Relaxed crystal structures

SbI3Br2Cl6 (P-1), relaxed in r2SCAN+D4:
{"group": "P-1", "cell": {"a": 7.207, "b": 7.397, "c": 7.771, "alpha": 89.09, "beta": 96.09, "gamma": 98.92}, "sites": [["Sb", "1a", 0, 0, 0], ["I", "1g", 0, 0.5, 0.5], ["I", "2i", 0.3324, 0.7333, 0.6662], ["Br", "2i", 0.4895, 0.25, 0.5953], ["Cl", "2i", 0.0955, 0.0198, 0.2997], ["Cl", "2i", 0.148, 0.7255, 0.9863], ["Cl", "2i", 0.2888, 0.1897, 0.947]]}

SbIBr2Cl6 (C2), relaxed in r2SCAN+D4:
{"group": "C2", "cell": {"a": 6.928, "b": 13.852, "c": 7.837, "beta": 108.64}, "sites": [["Sb", "2a", 0, 0, 0], ["I", "2b", 0, 0.1588, 0.5], ["Br", "4c", 0.1638, 0.2765, 0.3479], ["Cl", "4c", 0.1532, -0.0023, 0.331], ["Cl", "4c", 0.2377, 0.1187, 0.9849], ["Cl", "4c", 0.232, 0.8776, 0.9824]]}

SbBr3Cl6 (C2), relaxed in r2SCAN+D4:
{"group": "C2", "cell": {"a": 6.947, "b": 13.892, "c": 7.958, "beta": 94.61}, "sites": [["Sb", "2a", 0, 0, 0], ["Br", "2b", 0, 0.2021, 0.5], ["Br", "4c", 0.1425, 0.2987, 0.2879], ["Cl", "4c", 0.0914, -0.0154, 0.2922], ["Cl", "4c", 0.2392, 0.1128, 0.9532], ["Cl", "4c", 0.2394, 0.8669, 0.9796]]}

SbBrCl8 (C2), relaxed in r2SCAN+D4:
{"group": "C2", "cell": {"a": 6.923, "b": 14.083, "c": 7.39, "beta": 125.15}, "sites": [["Sb", "2a", 0, 0, 0], ["Br", "2b", 0, 0.1415, 0.5], ["Cl", "4c", 0.2091, 0.2442, 0.4556], ["Cl", "4c", 0.1864, -0.003, 0.406], ["Cl", "4c", 0.2733, 0.1185, 1.0613], ["Cl", "4c", 0.2672, 0.8819, 1.0508]]}

SbIBr2Cl8 (P-1), relaxed in r2SCAN+D4:
{"group": "P-1", "cell": {"a": 6.86, "b": 7.087, "c": 7.626, "alpha": 91.08, "beta": 93.75, "gamma": 101.02}, "sites": [["Sb", "1a", 0, 0, 0], ["I", "1g", 0, 0.5, 0.5], ["Br", "2i", 0.339, 0.7333, 0.6416], ["Cl", "2i", 0.4958, 0.252, 0.5975], ["Cl", "2i", 0.1024, 0.0228, 0.3019], ["Cl", "2i", 0.169, 0.7301, 0.967], ["Cl", "2i", 0.2962, 0.2227, 0.9431]]}

SbIBr2Cl8 (P-1), relaxed in r2SCAN+rVV10:
{"group": "P-1", "cell": {"a": 6.811, "b": 6.977, "c": 7.562, "alpha": 90.24, "beta": 94.38, "gamma": 100.61}, "sites": [["Sb", "1a", 0, 0, 0], ["I", "1g", 0, 0.5, 0.5], ["Br", "2i", 0.3411, 0.7324, 0.645], ["Cl", "2i", 0.4952, 0.2522, 0.5965], ["Cl", "2i", 0.1046, 0.0251, 0.3046], ["Cl", "2i", 0.1721, 0.7263, 0.9724], ["Cl", "2i", 0.2966, 0.2258, 0.9407]]}
